Relaxed structures from a DFT study of Ag on Cu's site at the 1/2⟨110⟩ 60° dislocation in Cu (Fm-3m)

They can include metastable forms and reference structures, such as a clean host or a free molecule. Learned potentials proposed many of the starting structures, and made any amorphous part.

The host alone in the dipole's cell (Cu630), relaxed in PBEsol:
630
Lattice="38.3183 0 -0.6299 1.134 24.7042 0.6525 0 0 7.559" pbc="T T T"
Cu 18.339 0.992 -0.262
Cu 37.302 9.267 -0.253
Cu 22.832 0.849 -0.23
Cu 27.32 0.823 -0.156
Cu 19.851 2.97 -0.183
Cu 34.447 11.238 -0.177
Cu 31.819 0.883 -0.057
Cu 24.317 2.868 -0.147
Cu 28.772 2.868 -0.083
Cu 25.798 4.902 -0.086
Cu 21.376 4.965 -0.121
Cu 16.905 5.121 -0.135
Cu 22.924 6.986 -0.073
Cu 27.272 6.958 -0.053
Cu 31.613 7.018 -0.056
Cu 18.603 7.117 -0.093
Cu 35.933 7.139 -0.117
Cu 33.022 9.122 -0.106
Cu 30.176 11.139 -0.064
Cu 31.608 13.244 -0.092
Cu 36.321 1.027 0.007
Cu 33.232 2.956 -0.027
Cu 37.723 3.107 0.033
Cu 30.205 4.933 -0.049
Cu 34.619 5.036 -0.019
Cu 24.434 9.028 -0.037
Cu 28.73 9.04 -0.048
Cu 20.152 9.137 -0.045
Cu 25.912 11.091 -0.016
Cu 21.646 11.161 -0.004
Cu 23.116 13.19 0.029
Cu 27.36 13.18 -0.006
Cu 28.777 15.287 0.006
Cu 30.151 17.4 0.035
Cu 24.568 15.238 0.062
Cu 20.353 15.375 0.083
Cu 25.974 17.339 0.115
Cu 21.869 17.389 0.132
Cu 24.025 19.441 0.169
Cu 28.649 19.46 0.2
Cu 1.882 7.311 0.271
Cu 25.515 21.46 0.268
Cu 22.476 23.546 0.329
Cu 33.239 19.514 0.436
Cu 30.079 21.494 0.378
Cu 26.987 23.493 0.387
Cu 31.522 23.528 0.524
Cu 34.638 21.572 0.59
Cu 36.044 23.65 0.635
Cu 2.519 1.179 0.718
Cu 0.779 5.183 0.729
Cu 37.773 19.651 0.663
Cu 39.147 21.733 0.675
Cu 3.948 3.23 0.837
Cu 36.519 17.538 0.843
Cu 7.054 1.239 0.867
Cu 38.01 13.446 0.907
Cu 20.588 0.906 1.011
Cu 16.083 1.089 0.986
Cu 11.574 1.232 0.953
Cu 8.514 3.272 1.002
Cu 5.376 5.264 1.049
Cu 36.582 11.314 0.997
Cu 35.155 15.408 1.004
Cu 25.074 0.823 1.06
Cu 22.087 2.905 1.091
Cu 26.544 2.857 1.143
Cu 17.604 3.058 1.067
Cu 13.071 3.241 1.051
Cu 19.151 5.034 1.129
Cu 14.624 5.216 1.125
Cu 9.965 5.306 1.124
Cu 38.073 7.225 1.056
Cu 35.165 9.186 1.094
Cu 32.311 11.181 1.15
Cu 33.741 13.292 1.095
Cu 29.57 0.842 1.157
Cu 34.068 0.947 1.237
Cu 31.001 2.902 1.207
Cu 23.59 4.921 1.154
Cu 28.003 4.907 1.194
Cu 32.408 4.977 1.225
Cu 20.756 7.04 1.176
Cu 25.098 6.958 1.198
Cu 29.444 6.98 1.209
Cu 33.777 7.071 1.185
Cu 16.477 7.215 1.163
Cu 8.213 7.37 1.197
Cu 12.332 7.408 1.169
Cu 26.582 9.021 1.222
Cu 22.289 9.067 1.22
Cu 30.877 9.075 1.191
Cu 18.027 9.23 1.212
Cu 13.807 9.441 1.219
Cu 9.595 9.493 1.25
Cu 28.043 11.108 1.226
Cu 29.481 13.21 1.22
Cu 30.891 15.311 1.211
Cu 32.265 17.403 1.167
Cu 35.471 3.026 1.258
Cu 36.843 5.107 1.274
Cu 4.005 7.338 1.35
Cu 5.38 9.435 1.329
Cu 23.778 11.107 1.253
Cu 19.519 11.246 1.256
Cu 6.79 11.538 1.327
Cu 15.279 11.455 1.26
Cu 11.032 11.574 1.276
Cu 25.24 13.164 1.276
Cu 20.992 13.262 1.296
Cu 16.753 13.47 1.3
Cu 8.23 13.638 1.325
Cu 12.496 13.624 1.303
Cu 22.46 15.28 1.335
Cu 26.672 15.254 1.3
Cu 18.243 15.485 1.345
Cu 9.696 15.72 1.334
Cu 13.987 15.659 1.338
Cu 6.839 17.767 1.347
Cu 3.883 19.775 1.335
Cu 2.234 23.81 1.326
Cu 2.533 11.461 1.442
Cu 3.964 13.571 1.394
Cu 1.111 15.571 1.445
Cu 5.401 15.675 1.359
Cu 23.922 17.324 1.385
Cu 28.05 17.378 1.352
Cu 19.789 17.499 1.394
Cu 2.503 17.684 1.365
Cu 15.524 17.684 1.383
Cu 11.186 17.778 1.361
Cu 26.353 19.438 1.435
Cu 21.692 19.503 1.431
Cu 17.148 19.687 1.429
Cu 8.288 19.837 1.367
Cu 12.703 19.811 1.406
Cu 5.296 21.849 1.356
Cu 9.753 21.882 1.422
Cu 6.732 23.905 1.413
Cu 1.119 9.351 1.524
Cu 30.936 19.482 1.532
Cu 23.237 21.485 1.508
Cu 18.7 21.659 1.491
Cu 14.21 21.822 1.47
Cu 15.713 23.816 1.549
Cu 11.227 23.913 1.505
Cu 27.796 21.473 1.567
Cu 24.729 23.501 1.61
Cu 20.22 23.628 1.574
Cu 32.362 21.517 1.749
Cu 29.252 23.505 1.706
Cu 0.26 1.109 1.93
Cu 35.528 19.575 1.855
Cu 36.899 21.653 1.904
Cu 33.786 23.576 1.852
Cu 38.3 23.734 1.927
Cu 1.669 3.186 1.986
Cu 38.663 17.619 2.03
Cu 4.785 1.219 2.052
Cu 9.318 1.248 2.18
Cu 13.827 1.177 2.232
Cu 6.231 3.251 2.2
Cu 3.078 5.236 2.17
Cu 38.716 11.397 2.162
Cu 37.291 15.494 2.156
Cu 34.39 17.446 2.241
Cu 22.832 0.849 2.29
Cu 18.339 0.992 2.257
Cu 19.851 2.97 2.336
Cu 15.343 3.156 2.32
Cu 10.794 3.279 2.294
Cu 37.302 9.267 2.267
Cu 34.447 11.238 2.343
Cu 35.876 13.363 2.261
Cu 27.32 0.823 2.363
Cu 24.317 2.868 2.373
Cu 28.772 2.868 2.437
Cu 25.798 4.902 2.434
Cu 21.376 4.965 2.399
Cu 16.905 5.121 2.384
Cu 7.662 5.286 2.365
Cu 12.299 5.29 2.387
Cu 22.924 6.986 2.447
Cu 18.603 7.117 2.427
Cu 35.933 7.139 2.403
Cu 14.389 7.326 2.423
Cu 10.282 7.41 2.438
Cu 33.022 9.122 2.414
Cu 31.608 13.244 2.428
Cu 33.018 15.345 2.382
Cu 31.819 0.883 2.463
Cu 36.321 1.027 2.526
Cu 33.232 2.956 2.492
Cu 30.205 4.933 2.47
Cu 34.619 5.036 2.501
Cu 27.272 6.958 2.466
Cu 31.613 7.018 2.463
Cu 6.117 7.343 2.502
Cu 24.434 9.028 2.483
Cu 28.73 9.04 2.472
Cu 20.152 9.137 2.475
Cu 15.915 9.339 2.473
Cu 7.49 9.461 2.54
Cu 11.7 9.499 2.49
Cu 25.912 11.091 2.504
Cu 30.176 11.139 2.456
Cu 21.646 11.161 2.515
Cu 17.398 11.351 2.517
Cu 13.156 11.537 2.525
Cu 23.116 13.19 2.549
Cu 27.36 13.18 2.514
Cu 28.777 15.287 2.526
Cu 37.723 3.107 2.552
Cu 4.665 11.505 2.634
Cu 8.911 11.566 2.556
Cu 18.872 13.364 2.559
Cu 6.098 13.61 2.612
Cu 10.362 13.649 2.57
Cu 14.627 13.562 2.56
Cu 24.568 15.238 2.582
Cu 20.353 15.375 2.602
Cu 16.121 15.583 2.602
Cu 7.548 15.707 2.601
Cu 11.843 15.706 2.594
Cu 25.974 17.339 2.634
Cu 30.151 17.4 2.555
Cu 4.669 17.733 2.61
Cu 13.359 17.744 2.632
Cu 9.011 17.784 2.611
Cu 1.675 19.72 2.58
Cu 6.086 19.815 2.609
Cu 10.493 19.836 2.647
Cu 3.066 21.8 2.589
Cu 7.524 21.877 2.648
Cu 4.482 23.87 2.623
Cu 3.256 9.406 2.669
Cu 1.828 13.517 2.715
Cu 3.254 15.631 2.651
Cu 21.869 17.389 2.652
Cu 17.672 17.601 2.65
Cu 24.025 19.441 2.689
Cu 28.65 19.46 2.72
Cu 19.401 19.597 2.692
Cu 14.919 19.761 2.68
Cu 16.449 21.751 2.742
Cu 11.98 21.866 2.71
Cu 8.982 23.919 2.725
Cu 1.882 7.311 2.79
Cu 25.515 21.46 2.788
Cu 20.964 21.561 2.758
Cu 22.476 23.546 2.848
Cu 17.964 23.726 2.821
Cu 13.468 23.881 2.792
Cu 30.079 21.494 2.898
Cu 26.987 23.493 2.907
Cu 33.239 19.514 2.955
Cu 31.522 23.528 3.044
Cu 34.638 21.572 3.109
Cu 2.519 1.179 3.238
Cu 0.779 5.183 3.249
Cu 37.773 19.651 3.183
Cu 39.147 21.733 3.195
Cu 36.044 23.65 3.155
Cu 7.054 1.239 3.387
Cu 3.948 3.23 3.357
Cu 38.01 13.446 3.427
Cu 36.519 17.538 3.363
Cu 20.588 0.906 3.531
Cu 16.083 1.089 3.505
Cu 11.574 1.232 3.472
Cu 8.514 3.272 3.521
Cu 36.582 11.314 3.517
Cu 35.155 15.408 3.523
Cu 25.074 0.823 3.579
Cu 22.087 2.905 3.61
Cu 17.604 3.058 3.587
Cu 13.071 3.241 3.571
Cu 19.151 5.034 3.649
Cu 14.624 5.216 3.644
Cu 5.376 5.264 3.569
Cu 9.965 5.306 3.644
Cu 38.073 7.225 3.576
Cu 35.165 9.186 3.614
Cu 33.741 13.292 3.614
Cu 29.57 0.842 3.676
Cu 26.544 2.857 3.662
Cu 31.001 2.902 3.727
Cu 23.59 4.921 3.674
Cu 28.003 4.907 3.713
Cu 32.408 4.977 3.744
Cu 20.756 7.04 3.696
Cu 25.098 6.958 3.718
Cu 29.444 6.98 3.729
Cu 33.777 7.071 3.705
Cu 16.477 7.215 3.683
Cu 8.213 7.37 3.717
Cu 12.332 7.408 3.689
Cu 26.582 9.021 3.741
Cu 22.289 9.067 3.739
Cu 30.877 9.075 3.711
Cu 18.027 9.23 3.732
Cu 13.807 9.441 3.738
Cu 28.043 11.108 3.746
Cu 32.311 11.181 3.669
Cu 29.481 13.21 3.739
Cu 30.891 15.311 3.731
Cu 32.265 17.403 3.687
Cu 34.068 0.947 3.757
Cu 35.471 3.026 3.777
Cu 36.843 5.107 3.793
Cu 5.38 9.435 3.849
Cu 9.595 9.493 3.769
Cu 23.778 11.107 3.772
Cu 19.519 11.246 3.776
Cu 6.79 11.538 3.847
Cu 15.279 11.455 3.779
Cu 11.032 11.574 3.796
Cu 25.24 13.164 3.796
Cu 20.992 13.262 3.815
Cu 16.753 13.47 3.82
Cu 8.23 13.638 3.845
Cu 12.496 13.624 3.822
Cu 26.672 15.254 3.82
Cu 2.234 23.81 3.846
Cu 4.005 7.338 3.87
Cu 3.964 13.571 3.913
Cu 22.46 15.28 3.855
Cu 18.243 15.485 3.864
Cu 5.401 15.675 3.878
Cu 9.696 15.72 3.853
Cu 13.987 15.659 3.858
Cu 23.922 17.324 3.905
Cu 28.05 17.378 3.871
Cu 19.789 17.499 3.913
Cu 2.503 17.684 3.885
Cu 15.524 17.684 3.902
Cu 6.839 17.767 3.867
Cu 11.186 17.778 3.88
Cu 17.148 19.687 3.949
Cu 3.883 19.775 3.855
Cu 8.288 19.837 3.887
Cu 12.703 19.811 3.926
Cu 5.296 21.849 3.875
Cu 9.753 21.882 3.941
Cu 6.732 23.905 3.932
Cu 1.119 9.351 4.043
Cu 2.533 11.461 3.961
Cu 1.111 15.571 3.965
Cu 26.353 19.438 3.954
Cu 21.693 19.503 3.951
Cu 23.237 21.485 4.028
Cu 18.7 21.659 4.011
Cu 14.21 21.822 3.989
Cu 11.227 23.913 4.025
Cu 30.936 19.482 4.051
Cu 27.796 21.473 4.086
Cu 24.729 23.501 4.13
Cu 20.22 23.628 4.093
Cu 15.713 23.816 4.068
Cu 29.252 23.505 4.226
Cu 32.362 21.517 4.269
Cu 0.26 1.109 4.449
Cu 35.528 19.575 4.375
Cu 36.899 21.653 4.423
Cu 33.786 23.576 4.371
Cu 38.3 23.734 4.446
Cu 1.669 3.186 4.505
Cu 38.663 17.619 4.55
Cu 4.785 1.219 4.571
Cu 9.318 1.248 4.7
Cu 6.231 3.251 4.719
Cu 3.078 5.236 4.69
Cu 38.716 11.397 4.681
Cu 37.291 15.494 4.676
Cu 22.832 0.849 4.81
Cu 18.339 0.992 4.777
Cu 13.827 1.177 4.751
Cu 15.343 3.156 4.84
Cu 10.794 3.279 4.814
Cu 37.302 9.267 4.786
Cu 35.876 13.363 4.781
Cu 34.39 17.446 4.761
Cu 27.32 0.823 4.883
Cu 24.317 2.868 4.892
Cu 19.851 2.97 4.856
Cu 21.376 4.965 4.919
Cu 16.905 5.121 4.904
Cu 7.662 5.286 4.885
Cu 12.299 5.29 4.907
Cu 18.603 7.117 4.947
Cu 35.933 7.139 4.922
Cu 14.389 7.326 4.943
Cu 33.022 9.122 4.934
Cu 34.447 11.238 4.862
Cu 31.608 13.244 4.948
Cu 33.018 15.345 4.902
Cu 31.819 0.883 4.982
Cu 36.321 1.027 5.046
Cu 28.772 2.868 4.956
Cu 33.232 2.956 5.012
Cu 25.798 4.902 4.953
Cu 30.205 4.933 4.99
Cu 34.619 5.036 5.02
Cu 22.924 6.986 4.966
Cu 27.272 6.958 4.986
Cu 31.613 7.018 4.983
Cu 6.117 7.343 5.022
Cu 10.282 7.41 4.958
Cu 24.434 9.028 5.003
Cu 28.73 9.04 4.992
Cu 20.152 9.137 4.994
Cu 15.915 9.339 4.992
Cu 11.7 9.499 5.01
Cu 25.912 11.091 5.023
Cu 30.176 11.139 4.975
Cu 21.646 11.161 5.035
Cu 17.398 11.351 5.037
Cu 13.156 11.537 5.045
Cu 27.36 13.18 5.033
Cu 28.777 15.287 5.046
Cu 37.723 3.107 5.072
Cu 7.49 9.461 5.06
Cu 8.911 11.566 5.076
Cu 23.116 13.19 5.069
Cu 18.872 13.364 5.078
Cu 6.098 13.609 5.131
Cu 10.362 13.649 5.089
Cu 14.627 13.562 5.08
Cu 24.568 15.238 5.102
Cu 20.353 15.375 5.122
Cu 16.121 15.583 5.122
Cu 7.548 15.707 5.12
Cu 11.843 15.706 5.113
Cu 30.151 17.4 5.074
Cu 4.669 17.733 5.13
Cu 9.011 17.784 5.131
Cu 1.675 19.72 5.1
Cu 6.086 19.815 5.129
Cu 3.066 21.8 5.109
Cu 4.482 23.87 5.143
Cu 3.256 9.406 5.188
Cu 4.665 11.505 5.153
Cu 1.828 13.517 5.235
Cu 3.254 15.631 5.171
Cu 25.974 17.339 5.154
Cu 21.869 17.389 5.171
Cu 17.672 17.601 5.17
Cu 13.359 17.744 5.152
Cu 24.025 19.441 5.209
Cu 28.65 19.46 5.239
Cu 19.401 19.597 5.212
Cu 10.493 19.836 5.167
Cu 14.919 19.761 5.2
Cu 7.524 21.877 5.167
Cu 11.98 21.866 5.229
Cu 8.982 23.919 5.244
Cu 1.882 7.311 5.31
Cu 25.515 21.46 5.307
Cu 20.964 21.561 5.277
Cu 16.449 21.751 5.262
Cu 17.964 23.726 5.341
Cu 13.468 23.881 5.311
Cu 30.079 21.494 5.417
Cu 22.476 23.546 5.368
Cu 26.987 23.493 5.426
Cu 33.239 19.514 5.475
Cu 34.638 21.572 5.629
Cu 31.522 23.528 5.564
Cu 37.773 19.651 5.703
Cu 39.147 21.733 5.714
Cu 36.044 23.65 5.675
Cu 2.519 1.179 5.758
Cu 0.779 5.183 5.768
Cu 7.054 1.239 5.907
Cu 3.948 3.23 5.877
Cu 38.01 13.446 5.947
Cu 36.519 17.538 5.883
Cu 16.083 1.089 6.025
Cu 11.574 1.232 5.992
Cu 8.514 3.272 6.041
Cu 36.582 11.314 6.036
Cu 35.155 15.408 6.043
Cu 25.074 0.823 6.099
Cu 20.588 0.906 6.05
Cu 22.087 2.905 6.13
Cu 17.604 3.058 6.106
Cu 13.071 3.241 6.09
Cu 5.376 5.264 6.088
Cu 38.073 7.225 6.096
Cu 35.165 9.186 6.133
Cu 33.741 13.292 6.134
Cu 29.57 0.842 6.196
Cu 26.544 2.857 6.182
Cu 31.001 2.902 6.247
Cu 23.59 4.921 6.194
Cu 28.003 4.907 6.233
Cu 19.151 5.034 6.168
Cu 14.624 5.216 6.164
Cu 9.965 5.306 6.163
Cu 20.756 7.04 6.215
Cu 25.098 6.958 6.237
Cu 29.444 6.98 6.249
Cu 33.777 7.071 6.224
Cu 16.477 7.215 6.202
Cu 8.213 7.37 6.236
Cu 12.332 7.408 6.208
Cu 30.877 9.075 6.231
Cu 32.311 11.181 6.189
Cu 32.265 17.403 6.207
Cu 34.068 0.947 6.277
Cu 35.471 3.026 6.297
Cu 32.408 4.977 6.264
Cu 36.843 5.107 6.313
Cu 26.582 9.021 6.261
Cu 22.289 9.067 6.259
Cu 18.027 9.23 6.251
Cu 13.807 9.441 6.258
Cu 9.595 9.493 6.289
Cu 23.778 11.107 6.292
Cu 28.043 11.108 6.265
Cu 19.519 11.246 6.296
Cu 15.279 11.455 6.299
Cu 11.032 11.574 6.316
Cu 25.24 13.164 6.315
Cu 29.481 13.21 6.259
Cu 20.992 13.262 6.335
Cu 16.753 13.47 6.339
Cu 12.496 13.624 6.342
Cu 26.672 15.254 6.34
Cu 30.891 15.311 6.25
Cu 4.005 7.338 6.389
Cu 5.38 9.435 6.369
Cu 6.79 11.538 6.367
Cu 3.964 13.571 6.433
Cu 8.23 13.638 6.364
Cu 22.46 15.28 6.375
Cu 18.243 15.485 6.384
Cu 5.401 15.675 6.398
Cu 9.696 15.72 6.373
Cu 13.987 15.659 6.377
Cu 23.922 17.324 6.425
Cu 28.05 17.378 6.391
Cu 19.789 17.499 6.433
Cu 2.503 17.684 6.405
Cu 15.524 17.684 6.422
Cu 6.839 17.767 6.386
Cu 11.186 17.778 6.4
Cu 3.883 19.775 6.374
Cu 8.288 19.837 6.407
Cu 12.703 19.811 6.445
Cu 5.296 21.849 6.395
Cu 2.234 23.81 6.366
Cu 2.533 11.461 6.481
Cu 1.111 15.571 6.485
Cu 26.353 19.438 6.474
Cu 21.693 19.503 6.47
Cu 17.148 19.687 6.468
Cu 23.237 21.485 6.548
Cu 18.7 21.659 6.53
Cu 14.21 21.822 6.509
Cu 9.753 21.882 6.461
Cu 6.732 23.905 6.452
Cu 11.227 23.913 6.545
Cu 1.119 9.351 6.563
Cu 30.936 19.482 6.571
Cu 27.796 21.473 6.606
Cu 24.729 23.501 6.649
Cu 20.22 23.628 6.613
Cu 15.713 23.816 6.588
Cu 29.252 23.505 6.745
Cu 32.362 21.517 6.789
Cu 35.528 19.575 6.895
Cu 36.899 21.653 6.943
Cu 33.786 23.576 6.891
Cu 0.26 1.109 6.969
Cu 1.669 3.186 7.025
Cu 38.3 23.734 6.966
Cu 4.785 1.219 7.091
Cu 38.663 17.619 7.069
Cu 9.318 1.248 7.22
Cu 6.231 3.251 7.239
Cu 3.078 5.236 7.209
Cu 38.716 11.397 7.201
Cu 37.291 15.494 7.195
Cu 13.827 1.177 7.271
Cu 10.794 3.279 7.334
Cu 35.876 13.363 7.301
Cu 34.39 17.446 7.281
Cu 15.343 3.156 7.359
Cu 7.662 5.286 7.405
Cu 12.299 5.29 7.426
Cu 33.018 15.345 7.422
Cu 6.117 7.343 7.542
Cu 14.389 7.326 7.463
Cu 10.282 7.41 7.478
Cu 15.915 9.339 7.512
Cu 11.7 9.499 7.53
Cu 7.49 9.461 7.58
Cu 17.398 11.351 7.556
Cu 13.156 11.537 7.565
Cu 8.911 11.566 7.595
Cu 18.872 13.364 7.598
Cu 10.362 13.649 7.609
Cu 14.627 13.562 7.6
Cu 16.121 15.583 7.642
Cu 7.548 15.707 7.64
Cu 11.843 15.706 7.633
Cu 4.669 17.733 7.65
Cu 1.675 19.72 7.619
Cu 6.086 19.815 7.649
Cu 3.066 21.8 7.629
Cu 3.256 9.406 7.708
Cu 4.665 11.505 7.673
Cu 6.098 13.61 7.651
Cu 3.254 15.631 7.691
Cu 17.672 17.601 7.69
Cu 13.359 17.744 7.671
Cu 9.011 17.784 7.651
Cu 19.401 19.597 7.731
Cu 10.493 19.836 7.687
Cu 14.919 19.761 7.719
Cu 7.524 21.877 7.687
Cu 11.98 21.866 7.749
Cu 4.482 23.87 7.662
Cu 1.828 13.517 7.754
Cu 20.964 21.561 7.797
Cu 16.449 21.751 7.782
Cu 8.982 23.919 7.764
Cu 13.468 23.881 7.831
Cu 17.964 23.726 7.861
